Relaxed crystal structures

NiRhZn2 (Fm-3m), relaxed in r2SCAN:
{"group": "Fm-3m", "cell": {"a": 5.846}, "sites": [["Rh", "4a", 0, 0, 0], ["Ni", "4b", 0.5, 0.5, 0.5], ["Zn", "8c", 0.25, 0.25, 0.25]]}

RhCuZn2 (Fm-3m), relaxed in r2SCAN:
{"group": "Fm-3m", "cell": {"a": 5.911}, "sites": [["Rh", "4a", 0, 0, 0], ["Cu", "4b", 0.5, 0.5, 0.5], ["Zn", "8c", 0.25, 0.25, 0.25]]}

RuCuZn2 (Fm-3m), relaxed in r2SCAN:
{"group": "Fm-3m", "cell": {"a": 5.904}, "sites": [["Ru", "4a", 0, 0, 0], ["Cu", "4b", 0.5, 0.5, 0.5], ["Zn", "8c", 0.25, 0.25, 0.25]]}

NiCuZn2 (Fm-3m), relaxed in r2SCAN:
{"group": "Fm-3m", "cell": {"a": 5.767}, "sites": [["Ni", "4a", 0, 0, 0], ["Cu", "4b", 0.5, 0.5, 0.5], ["Zn", "8c", 0.25, 0.25, 0.25]]}

LiPtZn2 (Fm-3m), relaxed in r2SCAN:
{"group": "Fm-3m", "cell": {"a": 6.034}, "sites": [["Pt", "4a", 0, 0, 0], ["Li", "4b", 0.5, 0.5, 0.5], ["Zn", "8c", 0.25, 0.25, 0.25]]}

MgIrZn2 (Fm-3m), relaxed in r2SCAN:
{"group": "Fm-3m", "cell": {"a": 6.132}, "sites": [["Ir", "4a", 0, 0, 0], ["Mg", "4b", 0.5, 0.5, 0.5], ["Zn", "8c", 0.25, 0.25, 0.25]]}

ScRuZn2 (Fm-3m), relaxed in r2SCAN:
{"group": "Fm-3m", "cell": {"a": 6.229}, "sites": [["Ru", "4a", 0, 0, 0], ["Sc", "4b", 0.5, 0.5, 0.5], ["Zn", "8c", 0.25, 0.25, 0.25]]}

ScIrZn2 (Fm-3m), relaxed in r2SCAN:
{"group": "Fm-3m", "cell": {"a": 6.213}, "sites": [["Ir", "4a", 0, 0, 0], ["Sc", "4b", 0.5, 0.5, 0.5], ["Zn", "8c", 0.25, 0.25, 0.25]]}

ScPtZn2 (Fm-3m), relaxed in r2SCAN:
{"group": "Fm-3m", "cell": {"a": 6.248}, "sites": [["Pt", "4a", 0, 0, 0], ["Sc", "4b", 0.5, 0.5, 0.5], ["Zn", "8c", 0.25, 0.25, 0.25]]}

TiRhZn2 (Fm-3m), relaxed in r2SCAN:
{"group": "Fm-3m", "cell": {"a": 6.062}, "sites": [["Rh", "4a", 0, 0, 0], ["Ti", "4b", 0.5, 0.5, 0.5], ["Zn", "8c", 0.25, 0.25, 0.25]]}

LiRuZn2 (Fm-3m), relaxed in r2SCAN:
{"group": "Fm-3m", "cell": {"a": 5.954}, "sites": [["Ru", "4a", 0, 0, 0], ["Li", "4b", 0.5, 0.5, 0.5], ["Zn", "8c", 0.25, 0.25, 0.25]]}

LiIrZn2 (Fm-3m), relaxed in r2SCAN:
{"group": "Fm-3m", "cell": {"a": 5.977}, "sites": [["Ir", "4a", 0, 0, 0], ["Li", "4b", 0.5, 0.5, 0.5], ["Zn", "8c", 0.25, 0.25, 0.25]]}

LiRhZn2 (Fm-3m), relaxed in r2SCAN:
{"group": "Fm-3m", "cell": {"a": 5.959}, "sites": [["Rh", "4a", 0, 0, 0], ["Li", "4b", 0.5, 0.5, 0.5], ["Zn", "8c", 0.25, 0.25, 0.25]]}
